Relaxed surfaces of MgTiO3 (R-3)

Miller indices refer to the conventional cell with roughly a = 5.1 Å, c = 13.9 Å. A slab's termination, or an adsorbate's site, needn't be the most stable one. Unless it was free, the lattice is the bulk crystal's, which may come from another functional.

A (10-14) slab (12 Mg, 36 O and 12 Ti atoms), relaxed in r2SCAN with the first 22 atoms held:
60
Lattice="5.0537 0 0 0 7.4467 0 0 0 30.8285" pbc="T T F"
O 4.07 1.819 12.603
O 0.984 5.627 12.788
O 1.834 2.973 13.518
O 3.377 6.568 13.534
Mg 2.527 0.96 13.833
Ti 2.527 4.671 13.848
Mg 0 2.47 14.276
Ti 0 6.205 14.261
O 0.693 0.457 14.592
O 4.204 4.308 14.576
O 1.543 5.249 15.322
O 3.511 1.61 15.507
O 4.36 6.403 16.236
O 0.85 2.551 16.252
Ti 0 0.654 16.567
Mg 0 4.389 16.552
Ti 2.527 2.188 16.98
Mg 2.527 5.9 16.995
O 1.677 0.291 17.295
O 3.22 3.886 17.311
O 4.07 1.232 18.041
O 0.984 5.04 18.225
O 1.026 6.171 7.421
O 1.9 3.504 8.106
O 3.347 7.217 8.068
Ti 2.365 5.269 8.398
Mg 2.439 1.496 8.545
Ti 4.967 6.749 8.713
Mg 0.111 3.157 8.982
O 4.19 4.912 9.032
O 0.601 1.108 9.097
O 1.529 5.798 9.922
O 3.519 2.23 10.066
O 4.34 6.985 10.792
O 0.845 3.165 10.866
Ti 5.038 1.215 11.104
Mg 5.038 5.021 11.12
Ti 2.531 2.787 11.562
Mg 2.52 6.481 11.561
O 1.674 0.875 11.824
O 3.227 4.479 11.882
O 1.827 2.381 18.947
O 3.38 5.985 19.004
Mg 2.534 0.379 19.268
Ti 2.523 4.073 19.267
Mg 0.016 1.839 19.708
Ti 0.016 5.644 19.724
O 4.208 3.694 19.962
O 0.714 7.321 20.036
O 1.535 4.629 20.762
O 3.524 1.062 20.906
O 4.452 5.751 21.731
O 0.864 1.948 21.796
Mg 4.942 3.702 21.847
Ti 0.087 0.11 22.116
Mg 2.615 5.363 22.284
Ti 2.689 1.59 22.431
O 3.154 3.355 22.722
O 1.707 7.089 22.761
O 4.028 0.688 23.407
